Relaxed structures from a DFT study of Ti(N(CH3)2)2(C2H5)Cl adsorbed on Al-terminated Al3Ti(110)

They can include metastable forms and reference structures, such as a clean host or a free molecule. Learned potentials proposed many of the starting structures, and made any amorphous part.

A slab (Al88C6ClH17N2Ti25), relaxed in rev-vdW-DF2 with the first 64 atoms held:
139
Lattice="13.8447 0 0 -3.1364 13.4847 0 0 0 25" pbc="T T F"
Al 2.4 0.843 6
Al 9.322 0.843 6
Al 0.277 2.528 6
Al 7.2 2.528 6
Al 5.077 4.214 6
Al 11.999 4.214 6
Al 2.954 5.9 6
Al 9.877 5.9 6
Al 0.832 7.585 6
Al 7.754 7.585 6
Al -1.291 9.271 6
Al 5.631 9.271 6
Al 3.509 10.956 6
Al 10.431 10.956 6
Al 1.386 12.642 6
Al 8.309 12.642 6
Al 0 0 7.355
Ti 6.922 0 7.355
Al 4.8 1.686 7.355
Ti 11.722 1.686 7.355
Ti 2.677 3.371 7.355
Al 9.599 3.371 7.355
Al 0.554 5.057 7.355
Ti 7.477 5.057 7.355
Ti -1.568 6.742 7.355
Al 5.354 6.742 7.355
Ti 3.232 8.428 7.355
Al 10.154 8.428 7.355
Al 1.109 10.114 7.355
Ti 8.031 10.114 7.355
Ti -1.014 11.799 7.355
Al 5.909 11.799 7.355
Al 2.4 0.843 8.71
Al 9.322 0.843 8.71
Al 0.277 2.528 8.71
Al 7.2 2.528 8.71
Al 5.077 4.214 8.71
Al 11.999 4.214 8.71
Al 2.954 5.9 8.71
Al 9.877 5.9 8.71
Al 0.832 7.585 8.71
Al 7.754 7.585 8.71
Al -1.291 9.271 8.71
Al 5.631 9.271 8.71
Al 3.509 10.956 8.71
Al 10.431 10.956 8.71
Al 1.386 12.642 8.71
Al 8.309 12.642 8.71
Ti 0 0 10.066
Al 6.922 0 10.066
Ti 4.8 1.686 10.066
Al 11.722 1.686 10.066
Al 2.677 3.371 10.066
Ti 9.599 3.371 10.066
Ti 0.554 5.057 10.066
Al 7.477 5.057 10.066
Al -1.568 6.742 10.066
Ti 5.354 6.742 10.066
Al 3.232 8.428 10.066
Ti 10.154 8.428 10.066
Ti 1.109 10.114 10.066
Al 8.031 10.114 10.066
Al -1.014 11.799 10.066
Ti 5.909 11.799 10.066
Al 2.403 0.838 11.353
Al 9.326 0.846 11.425
Al 0.272 2.521 11.438
Al 7.196 2.535 11.367
Al 5.069 4.219 11.414
Al 11.988 4.21 11.409
Al 2.948 5.896 11.417
Al 9.87 5.906 11.382
Al 0.829 7.577 11.417
Al 7.751 7.594 11.415
Al -1.287 9.263 11.413
Al 5.635 9.281 11.418
Al 10.437 10.948 11.388
Al 3.516 10.961 11.413
Al 1.394 12.639 11.414
Al 8.318 12.645 11.426
Ti 6.934 0.029 12.77
Ti 11.72 1.675 12.808
Ti 2.663 3.346 12.776
Ti 7.457 5.077 12.768
Ti 12.254 6.714 12.787
Ti 3.232 8.431 12.781
Ti 8.056 10.146 12.797
Ti -0.993 11.782 12.766
Al 4.806 1.695 12.931
Al 9.569 3.384 12.912
Al 10.156 8.43 12.946
Al -3.091 13.481 12.904
Al 5.342 6.756 12.972
Al 1.122 10.104 12.971
Al 5.959 11.872 13.019
Al 0.505 4.987 13.052
Al 2.473 0.815 13.949
Al 7.136 2.571 13.977
Al 9.832 5.935 14.011
Al 10.474 10.922 14.014
Al 5.038 4.231 14.059
Al 11.916 4.188 14.129
Al 2.932 5.888 14.061
Al 0.826 7.565 14.061
Al 7.736 7.618 14.063
Al -1.273 9.241 14.06
Al 5.638 9.296 14.063
Al 3.53 10.974 14.054
Al 1.425 12.632 14.056
Al 9.3 0.93 14.176
Al 0.273 2.446 14.211
Al 8.404 12.681 14.157
Ti 11.703 1.554 15.666
H 0.842 0.073 16.038
N 9.504 1.059 16.125
N 0.072 2.069 16.131
H 6.326 12.397 16.212
H 8.858 3.092 16.308
H 9.935 12.618 16.384
Cl 11.294 3.831 16.459
H -0.013 4.178 16.529
H 8.261 12.115 16.541
C 8.914 13 16.508
H 4.777 13.191 16.529
C 0.947 0.992 16.627
H 2.011 1.304 16.576
C 5.868 13.271 16.693
H 7.651 1.868 16.796
C 8.729 2.122 16.799
C 0.417 3.26 16.947
H 1.515 3.385 16.974
H 0.743 0.764 17.689
C 11.918 0.281 17.835
H 11.863 1.403 17.755
H 6.038 13.218 17.783
H 9.042 2.226 17.855
H 0.056 3.152 17.986
H 11.017 0.001 18.39
H 12.79 0.117 18.482

A slab (Al88C6ClH17N2Ti25), relaxed in rev-vdW-DF2 with the first 64 atoms held:
139
Lattice="13.8447 0 0 -3.1364 13.4847 0 0 0 25" pbc="T T F"
Al 2.4 0.843 6
Al 9.322 0.843 6
Al 0.277 2.528 6
Al 7.2 2.528 6
Al 5.077 4.214 6
Al 11.999 4.214 6
Al 2.954 5.9 6
Al 9.877 5.9 6
Al 0.832 7.585 6
Al 7.754 7.585 6
Al -1.291 9.271 6
Al 5.631 9.271 6
Al 3.509 10.956 6
Al 10.431 10.956 6
Al 1.386 12.642 6
Al 8.309 12.642 6
Al 0 0 7.355
Ti 6.922 0 7.355
Al 4.8 1.686 7.355
Ti 11.722 1.686 7.355
Ti 2.677 3.371 7.355
Al 9.599 3.371 7.355
Al 0.554 5.057 7.355
Ti 7.477 5.057 7.355
Ti -1.568 6.742 7.355
Al 5.354 6.742 7.355
Ti 3.232 8.428 7.355
Al 10.154 8.428 7.355
Al 1.109 10.114 7.355
Ti 8.031 10.114 7.355
Ti -1.014 11.799 7.355
Al 5.909 11.799 7.355
Al 2.4 0.843 8.71
Al 9.322 0.843 8.71
Al 0.277 2.528 8.71
Al 7.2 2.528 8.71
Al 5.077 4.214 8.71
Al 11.999 4.214 8.71
Al 2.954 5.9 8.71
Al 9.877 5.9 8.71
Al 0.832 7.585 8.71
Al 7.754 7.585 8.71
Al -1.291 9.271 8.71
Al 5.631 9.271 8.71
Al 3.509 10.956 8.71
Al 10.431 10.956 8.71
Al 1.386 12.642 8.71
Al 8.309 12.642 8.71
Ti 0 0 10.066
Al 6.922 0 10.066
Ti 4.8 1.686 10.066
Al 11.722 1.686 10.066
Al 2.677 3.371 10.066
Ti 9.599 3.371 10.066
Ti 0.554 5.057 10.066
Al 7.477 5.057 10.066
Al -1.568 6.742 10.066
Ti 5.354 6.742 10.066
Al 3.232 8.428 10.066
Ti 10.154 8.428 10.066
Ti 1.109 10.114 10.066
Al 8.031 10.114 10.066
Al -1.014 11.799 10.066
Ti 5.909 11.799 10.066
Al 9.321 0.833 11.416
Al 2.396 0.851 11.415
Al 0.282 2.538 11.419
Al 7.204 2.519 11.412
Al 5.084 4.207 11.355
Al 12.007 4.219 11.414
Al 2.965 5.902 11.446
Al 9.885 5.897 11.414
Al 0.832 7.594 11.421
Al 7.757 7.581 11.361
Al -1.296 9.279 11.359
Al 5.626 9.262 11.439
Al 3.498 10.953 11.401
Al 10.421 10.96 11.414
Al 1.378 12.647 11.381
Al 8.302 12.639 11.416
Ti 11.724 1.688 12.781
Ti 2.705 3.396 12.784
Ti 7.498 5.038 12.762
Ti -1.557 6.771 12.771
Ti 3.22 8.423 12.828
Ti 8.014 10.086 12.78
Ti -1.035 11.818 12.766
Ti 3.765 13.455 12.782
Al 4.796 1.673 12.945
Al 5.382 6.728 12.913
Al 10.148 8.428 12.93
Al 1.074 10.129 12.904
Al 13.832 0.013 12.973
Al 9.614 3.36 12.97
Al 0.613 5.13 13.034
Al 5.863 11.729 13.046
Al 5.131 4.162 13.954
Al 7.819 7.553 13.964
Al -1.37 9.311 13.962
Al 1.339 12.675 14.01
Al 9.32 0.821 14.059
Al 2.381 0.874 14.062
Al 7.223 2.49 14.055
Al 0.289 2.554 14.063
Al 12.02 4.229 14.055
Al 9.912 5.887 14.059
Al 3.439 10.948 14.111
Al 10.387 10.972 14.058
Al 8.287 12.631 14.061
Al 3.054 5.9 14.249
Al 0.796 7.671 14.174
Al 5.63 9.177 14.212
Ti 3.192 8.331 15.61
H 5.916 6.724 15.983
N 0.978 7.956 16.12
N 5.345 8.767 16.129
H 0.451 10.036 16.11
H 0.638 5.838 16.294
H 5.298 4.913 16.433
C 3.373 6.05 16.417
Cl 2.891 10.589 16.438
H 3.831 3.93 16.609
C 6.083 7.595 16.627
H 7.173 7.796 16.65
H 5.446 10.87 16.55
H -0.841 8.933 16.656
C 0.251 9.12 16.676
H 2.379 5.794 16.789
C 0.399 6.778 16.811
H -0.703 6.854 16.81
C 4.287 4.897 16.872
C 5.783 9.913 16.964
H 6.888 9.932 17.004
H 3.655 6.935 17.052
H 5.78 7.342 17.661
H 0.536 9.296 17.729
H 0.734 6.715 17.863
H 4.422 4.908 17.968
H 5.399 9.826 17.996

A slab (Al88C6ClH17N2Ti25), relaxed in rev-vdW-DF2 with the first 64 atoms held:
139
Lattice="13.8447 0 0 -3.1364 13.4847 0 0 0 25" pbc="T T F"
Al 2.4 0.843 6
Al 9.322 0.843 6
Al 0.277 2.528 6
Al 7.2 2.528 6
Al 5.077 4.214 6
Al 11.999 4.214 6
Al 2.954 5.9 6
Al 9.877 5.9 6
Al 0.832 7.585 6
Al 7.754 7.585 6
Al -1.291 9.271 6
Al 5.631 9.271 6
Al 3.509 10.956 6
Al 10.431 10.956 6
Al 1.386 12.642 6
Al 8.309 12.642 6
Al 0 0 7.355
Ti 6.922 0 7.355
Al 4.8 1.686 7.355
Ti 11.722 1.686 7.355
Ti 2.677 3.371 7.355
Al 9.599 3.371 7.355
Al 0.554 5.057 7.355
Ti 7.477 5.057 7.355
Ti -1.568 6.742 7.355
Al 5.354 6.742 7.355
Ti 3.232 8.428 7.355
Al 10.154 8.428 7.355
Al 1.109 10.114 7.355
Ti 8.031 10.114 7.355
Ti -1.014 11.799 7.355
Al 5.909 11.799 7.355
Al 2.4 0.843 8.71
Al 9.322 0.843 8.71
Al 0.277 2.528 8.71
Al 7.2 2.528 8.71
Al 5.077 4.214 8.71
Al 11.999 4.214 8.71
Al 2.954 5.9 8.71
Al 9.877 5.9 8.71
Al 0.832 7.585 8.71
Al 7.754 7.585 8.71
Al -1.291 9.271 8.71
Al 5.631 9.271 8.71
Al 3.509 10.956 8.71
Al 10.431 10.956 8.71
Al 1.386 12.642 8.71
Al 8.309 12.642 8.71
Ti 0 0 10.066
Al 6.922 0 10.066
Ti 4.8 1.686 10.066
Al 11.722 1.686 10.066
Al 2.677 3.371 10.066
Ti 9.599 3.371 10.066
Ti 0.554 5.057 10.066
Al 7.477 5.057 10.066
Al -1.568 6.742 10.066
Ti 5.354 6.742 10.066
Al 3.232 8.428 10.066
Ti 10.154 8.428 10.066
Ti 1.109 10.114 10.066
Al 8.031 10.114 10.066
Al -1.014 11.799 10.066
Ti 5.909 11.799 10.066
Al 2.393 0.838 11.415
Al 9.313 0.85 11.366
Al 0.274 2.519 11.418
Al 7.196 2.537 11.415
Al 5.078 4.223 11.417
Al 12.003 4.206 11.414
Al 2.961 5.903 11.417
Al 9.884 5.895 11.38
Al 0.84 7.581 11.414
Al 7.766 7.589 11.399
Al -1.286 9.263 11.364
Al 5.634 9.277 11.439
Al 10.431 10.95 11.423
Al 3.506 10.962 11.36
Al 1.378 12.644 11.414
Al 8.295 12.638 11.437
Ti 6.902 0.015 12.766
Ti 11.696 1.661 12.781
Ti 2.676 3.369 12.781
Ti 7.498 5.085 12.784
Ti -1.548 6.724 12.767
Ti 3.244 8.454 12.777
Ti 8.037 10.115 12.825
Ti -1.026 11.771 12.773
Al 9.599 3.376 12.944
Al 10.19 8.416 12.906
Al 1.107 10.11 12.931
Al 5.878 11.805 12.912
Al 4.785 1.695 12.972
Al 0.567 5.045 12.972
Al 5.397 6.809 13.04
Al 10.653 13.415 13.029
Al 9.266 0.884 13.971
Al 9.924 5.864 14.009
Al -1.22 9.231 13.971
Al 3.438 10.986 13.96
Al 2.376 0.826 14.058
Al 0.268 2.506 14.062
Al 7.178 2.564 14.06
Al 5.079 4.233 14.061
Al 12.017 4.182 14.061
Al 2.975 5.911 14.062
Al 0.872 7.57 14.059
Al 7.83 7.598 14.105
Al 1.346 12.653 14.059
Al 5.615 9.351 14.219
Al 10.468 10.877 14.18
Al 8.229 12.634 14.21
Ti 8.06 10.218 15.607
N 5.869 9.682 16.148
N 10.222 10.636 16.123
H 4.989 11.641 16.118
H 10.934 8.617 16.198
H 6.615 12.312 16.302
C 7.704 12.431 16.323
H 10.247 12.765 16.271
H 5.959 7.552 16.438
Cl 8.47 7.981 16.422
H 10.454 1.09 16.52
C 11.026 9.562 16.745
C 5.014 10.732 16.736
H -1.751 9.855 16.765
H 3.97 10.376 16.824
C 10.615 11.885 16.811
H -2.128 11.965 16.847
H 12.133 0.686 16.852
C 5.542 8.448 16.912
C 11.103 0.325 16.972
H 4.445 8.322 16.952
H 8.075 11.68 17.075
H 10.707 9.386 17.788
H 5.356 11.005 17.753
H 5.926 8.503 17.945
H 10.238 11.917 17.85
H 10.877 0.295 18.051

A slab (Al88C6ClH17N2Ti25), relaxed in rev-vdW-DF2 with the first 64 atoms held:
139
Lattice="13.8447 0 0 -3.1364 13.4847 0 0 0 25" pbc="T T F"
Al 2.4 0.843 6
Al 9.322 0.843 6
Al 0.277 2.528 6
Al 7.2 2.528 6
Al 5.077 4.214 6
Al 11.999 4.214 6
Al 2.954 5.9 6
Al 9.877 5.9 6
Al 0.832 7.585 6
Al 7.754 7.585 6
Al -1.291 9.271 6
Al 5.631 9.271 6
Al 3.509 10.956 6
Al 10.431 10.956 6
Al 1.386 12.642 6
Al 8.309 12.642 6
Al 0 0 7.355
Ti 6.922 0 7.355
Al 4.8 1.686 7.355
Ti 11.722 1.686 7.355
Ti 2.677 3.371 7.355
Al 9.599 3.371 7.355
Al 0.554 5.057 7.355
Ti 7.477 5.057 7.355
Ti -1.568 6.742 7.355
Al 5.354 6.742 7.355
Ti 3.232 8.428 7.355
Al 10.154 8.428 7.355
Al 1.109 10.114 7.355
Ti 8.031 10.114 7.355
Ti -1.014 11.799 7.355
Al 5.909 11.799 7.355
Al 2.4 0.843 8.71
Al 9.322 0.843 8.71
Al 0.277 2.528 8.71
Al 7.2 2.528 8.71
Al 5.077 4.214 8.71
Al 11.999 4.214 8.71
Al 2.954 5.9 8.71
Al 9.877 5.9 8.71
Al 0.832 7.585 8.71
Al 7.754 7.585 8.71
Al -1.291 9.271 8.71
Al 5.631 9.271 8.71
Al 3.509 10.956 8.71
Al 10.431 10.956 8.71
Al 1.386 12.642 8.71
Al 8.309 12.642 8.71
Ti 0 0 10.066
Al 6.922 0 10.066
Ti 4.8 1.686 10.066
Al 11.722 1.686 10.066
Al 2.677 3.371 10.066
Ti 9.599 3.371 10.066
Ti 0.554 5.057 10.066
Al 7.477 5.057 10.066
Al -1.568 6.742 10.066
Ti 5.354 6.742 10.066
Al 3.232 8.428 10.066
Ti 10.154 8.428 10.066
Ti 1.109 10.114 10.066
Al 8.031 10.114 10.066
Al -1.014 11.799 10.066
Ti 5.909 11.799 10.066
Al 2.406 0.844 11.415
Al 9.324 0.839 11.368
Al 0.282 2.528 11.415
Al 5.08 4.216 11.392
Al 12.003 4.214 11.371
Al 2.952 5.902 11.408
Al 0.828 7.588 11.416
Al 7.753 7.582 11.381
Al -1.293 9.266 11.417
Al 5.629 9.272 11.41
Al 3.505 10.96 11.416
Al 10.432 10.95 11.415
Al 1.39 12.646 11.416
Al 8.311 12.637 11.415
Al 7.202 2.537 11.452
Al 9.868 5.895 11.457
Ti 6.942 0.014 12.781
Ti 11.734 1.677 12.77
Ti 2.687 3.38 12.781
Ti 7.46 5.068 12.81
Ti 12.266 6.719 12.784
Ti 3.218 8.438 12.777
Ti 8.026 10.103 12.779
Ti -1.011 11.797 12.783
Al 5.327 6.765 12.877
Al 4.839 1.729 12.997
Al 9.602 3.367 12.986
Al 0.571 5.065 12.955
Al 10.125 8.382 12.997
Al 1.104 10.118 12.973
Al 5.904 11.779 12.953
Al -3.126 13.478 12.965
Al 9.35 0.802 13.973
Al 12.04 4.199 13.978
Al 5.085 4.288 14.01
Al 7.691 7.571 13.988
Al 2.415 0.844 14.06
Al 0.297 2.52 14.062
Al 2.947 5.92 14.054
Al 0.815 7.586 14.064
Al -1.303 9.253 14.064
Al 5.609 9.273 14.058
Al 10.435 10.944 14.06
Al 3.504 10.973 14.063
Al 8.323 12.623 14.061
Al 1.401 12.658 14.062
Al 7.23 2.555 14.241
Al 9.836 5.857 14.255
H 5.667 6.691 15.698
N 7.313 2.772 16.215
Ti 7.649 4.869 16.182
N 9.613 5.721 16.223
H 9.347 2.178 16.437
H 5.202 3.053 16.424
H 10.631 3.861 16.439
H 8.912 7.733 16.417
C 6.052 6.216 16.616
H 8.15 0.89 16.747
H 5.767 1.387 16.699
H 11.632 5.304 16.752
H 10.645 7.507 16.764
C 8.36 1.968 16.877
C 6.017 2.452 16.858
C 10.624 4.868 16.883
C 9.644 7.05 16.878
H 4.235 5.064 17.007
H 6.679 6.972 17.135
C 4.88 5.809 17.505
H 4.236 6.678 17.727
H 6.065 2.659 17.939
H 8.402 2.2 17.953
H 10.41 4.774 17.959
H 9.409 6.953 17.95
Cl 7.843 4.711 18.499
H 5.214 5.382 18.46
